Relaxed structures: I4/mmm In(001) on F-43m CdTe(100)

4 cells of In(001) on 2 of CdTe(100), with [010] along [001]; the film is strained by −1.3% and −1.3% in the plane and +3.1% along its normal. The learned potential PET-MAD placed the film on the substrate, for up to three pairs of terminations. DFT then relaxed up to 6 Å on each side of the interface, with the rest of the substrate held and the rest of the film rigid, and the same atoms of each slab alone.

The slab of F-43m CdTe(100) alone (14 Cd and 14 Te atoms), relaxed in r2SCAN+rVV10:
28
Lattice="4.6152 4.6152 0 -4.6152 4.6152 0 0 0 33.6" pbc="T T F"
Cd 2.305 2.304 6.931
Te -0.323 2.311 6.967
Te 0.319 6.923 6.963
Cd 0 0.001 8.643
Cd 0 4.618 8.647
Te -2.309 4.63 10.293
Te 2.308 4.602 10.293
Cd -2.308 2.308 11.918
Cd 2.308 2.308 11.918
Te 0 2.308 13.55
Te 0 6.923 13.55
Cd 0 0 15.182
Cd 0 4.615 15.182
Te -2.308 4.615 16.814
Te 2.308 4.615 16.814
Cd -2.308 2.308 18.445
Cd 2.308 2.308 18.445
Te 0 2.308 20.077
Te 0 6.923 20.077
Cd 0 0 21.709
Cd 0 4.615 21.709
Te -2.295 4.609 23.334
Te 2.293 4.61 23.332
Cd -2.31 6.917 24.981
Cd 2.311 6.915 24.981
Te -0.001 1.988 26.662
Cd -0.01 4.618 26.669
Te 0 7.247 26.653

The strained slab of I4/mmm In(001) alone (20 In atoms), relaxed in r2SCAN+rVV10:
20
Lattice="4.6152 4.6152 0 -4.6152 4.6152 0 0 0 23.04" pbc="T T F"
In 0.042 2.184 6.617
In -2.266 4.491 6.617
In 2.349 4.491 6.617
In 0.042 6.799 6.617
In 0.042 4.492 9.063
In -2.266 6.799 9.063
In 2.349 6.799 9.063
In 0.042 9.107 9.063
In 0.043 2.183 11.519
In -2.264 4.491 11.519
In 2.351 4.491 11.519
In 0.043 6.798 11.519
In 0.043 4.485 13.91
In -2.265 6.793 13.91
In 2.35 6.793 13.91
In 0.043 9.1 13.91
In 0.043 2.181 16.315
In -2.265 4.489 16.315
In 2.35 4.489 16.315
In 0.043 6.796 16.315

The interface (14 Cd, 20 In and 14 Te atoms), relaxed in r2SCAN+rVV10:
48
Lattice="4.6152 4.6152 0 -4.6152 4.6152 0 0 0 48" pbc="T T F"
Te -0.024 2.299 6.878
Cd 0.002 0.595 8.949
Cd 0.013 4.02 8.939
Te -2.304 4.622 10.463
Te 2.309 4.622 10.474
Cd -2.283 6.926 12.118
Cd 2.286 6.935 12.12
Te 0 2.308 13.741
Te 0 6.923 13.741
Cd 0 0 15.372
Cd 0 4.615 15.372
Te -2.308 4.615 17.004
Te 2.308 4.615 17.004
Cd -2.308 2.308 18.636
Cd 2.308 2.308 18.636
Te 0 2.308 20.267
Te 0 6.923 20.267
Cd 0 0 21.899
Cd 0 4.615 21.899
Te -2.308 4.615 23.531
Te 2.308 4.615 23.531
Cd 2.305 2.313 25.1
Cd 2.307 6.919 25.191
Te 0.057 2.293 26.768
Te -0.062 6.907 26.766
Cd -0.049 4.583 28.428
Cd 0.029 9.197 28.427
In 2.299 5.478 29.789
Te -2.317 3.818 30.089
In 2.292 3.001 31.613
In 0.057 0.888 31.69
In -0.083 5.507 31.686
In -0.056 3.327 34.028
In 2.291 5.658 33.998
In 0.019 7.939 34.031
In -2.326 5.604 34.151
In -0.016 1.037 36.479
In -2.324 3.345 36.479
In 2.291 3.344 36.479
In -0.016 5.652 36.479
In -0.017 3.339 38.87
In -2.325 5.646 38.87
In 2.291 5.646 38.87
In -0.017 7.954 38.87
In -0.017 1.035 41.274
In -2.325 3.342 41.274
In 2.291 3.342 41.274
In -0.017 5.65 41.274
